Relaxed structures: CaTl2Si2

Biaxial strain was applied to CaTl2Si2 in the (110) plane. Positive strain is tensile. Indices refer to the conventional cell of the ordered crystal (P4mm). The atoms and the rest of the lattice relaxed, so that the only stress is the imposed one.

CaTl2Si2 (P4mm), -1% biaxial strain in the (110) plane, relaxed in PBEsol (VASP):
{"group": "Cmm2", "cell": {"a": 6.279, "b": 6.382, "c": 7.023}, "sites": [["Ca", "2b", 0, 0.5, 0.4196], ["Si", "2a", 0, 0, 0.3372], ["Si", "2b", 0, 0.5, 0.8373], ["Tl", "4c", 0.25, 0.25, 0.0608]]}

CaTl2Si2 (P4mm), -0.5% biaxial strain in the (110) plane, relaxed in PBEsol (VASP):
{"group": "Cmm2", "cell": {"a": 6.31, "b": 6.362, "c": 7.058}, "sites": [["Ca", "2b", 0, 0.5, 0.4203], ["Si", "2a", 0, 0, 0.3358], ["Si", "2b", 0, 0.5, 0.8379], ["Tl", "4c", 0.25, 0.25, 0.0609]]}

CaTl2Si2 (P4mm), +0.5% biaxial strain in the (110) plane, relaxed in PBEsol (VASP):
{"group": "Cmm2", "cell": {"a": 6.323, "b": 6.374, "c": 7.129}, "sites": [["Ca", "2b", 0, 0.5, 0.5784], ["Si", "2a", 0, 0, 0.6669], ["Si", "2b", 0, 0.5, 0.161], ["Tl", "4c", 0.25, 0.25, 0.9389]]}

CaTl2Si2 (P4mm), +1% biaxial strain in the (110) plane, relaxed in PBEsol (VASP):
{"group": "Cmm2", "cell": {"a": 6.305, "b": 6.406, "c": 7.165}, "sites": [["Ca", "2b", 0, 0.5, 0.5778], ["Si", "2a", 0, 0, 0.6683], ["Si", "2b", 0, 0.5, 0.1604], ["Tl", "4c", 0.25, 0.25, 0.9388]]}

CaTl2Si2 (P4mm), +1% biaxial strain in the (110) plane, other dimensions held, relaxed in PBEsol (VASP):
{"group": "Cmm2", "cell": {"a": 6.342, "b": 6.406, "c": 7.165}, "sites": [["Ca", "2b", 0, 0.5, 0.5779], ["Si", "2a", 0, 0, 0.6686], ["Si", "2b", 0, 0.5, 0.1599], ["Tl", "4c", 0.25, 0.25, 0.9389]]}
